Relaxed structures from a DFT study of the gas-phase abstraction Ru(C2H5)Cp(CO)2 + CH3 → Ru(C2H4)Cp(CO)2 + CH4

They can include metastable forms and fragments. Learned potentials proposed many of the starting structures.

A free molecule (9 C, 9 H, 2 O and 1 Ru atoms, doublet), relaxed in ωB97X-D3(BJ):
21
pbc="F F F"
Ru 0.513 -0.289 0.264
C 0.913 1.555 -0.93
H 1.977 1.792 -0.812
H 0.693 1.217 -1.951
C 0.018 2.522 -0.387
H -1.026 2.58 -0.707
H 0.314 3.151 0.458
C -0.592 -2.266 0.189
H -0.085 -3.221 0.318
C -1.16 -1.477 1.219
H -1.174 -1.722 2.281
C -1.732 -0.3 0.617
H -2.267 0.492 1.139
C -1.532 -0.391 -0.786
H -1.838 0.349 -1.523
C -0.792 -1.576 -1.058
H -0.494 -1.934 -2.043
C 2.21 -0.865 -0.24
O 3.245 -1.25 -0.554
C 1.205 0.566 1.776
O 1.605 1.067 2.728

The reactants' complex (10 C, 13 H, 2 O and 1 Ru atoms, doublet), relaxed in ωB97X-D3(BJ):
26
pbc="F F F"
Ru -0.719 0.237 0.276
C 1.284 -0.48 0.166
H 1.985 0.334 -0.076
H 1.545 -0.817 1.183
C 1.483 -1.617 -0.834
H 0.811 -2.469 -0.64
H 1.293 -1.287 -1.869
H 2.518 -2.005 -0.802
C -2.023 -1.585 0.076
H -2.011 -2.25 -0.786
C -1.247 -1.731 1.259
H -0.496 -2.499 1.436
C -1.574 -0.672 2.149
H -1.159 -0.519 3.145
C -2.6 0.124 1.524
H -3.081 1.001 1.956
C -2.876 -0.437 0.254
H -3.605 -0.066 -0.465
C -0.521 0.791 -1.489
O -0.42 1.112 -2.586
C 0 1.833 0.912
O 0.434 2.81 1.328
C 2.743 2.547 -1.529
H 3.727 2.096 -1.387
H 2.359 3.257 -0.794
H 2.146 2.291 -2.407
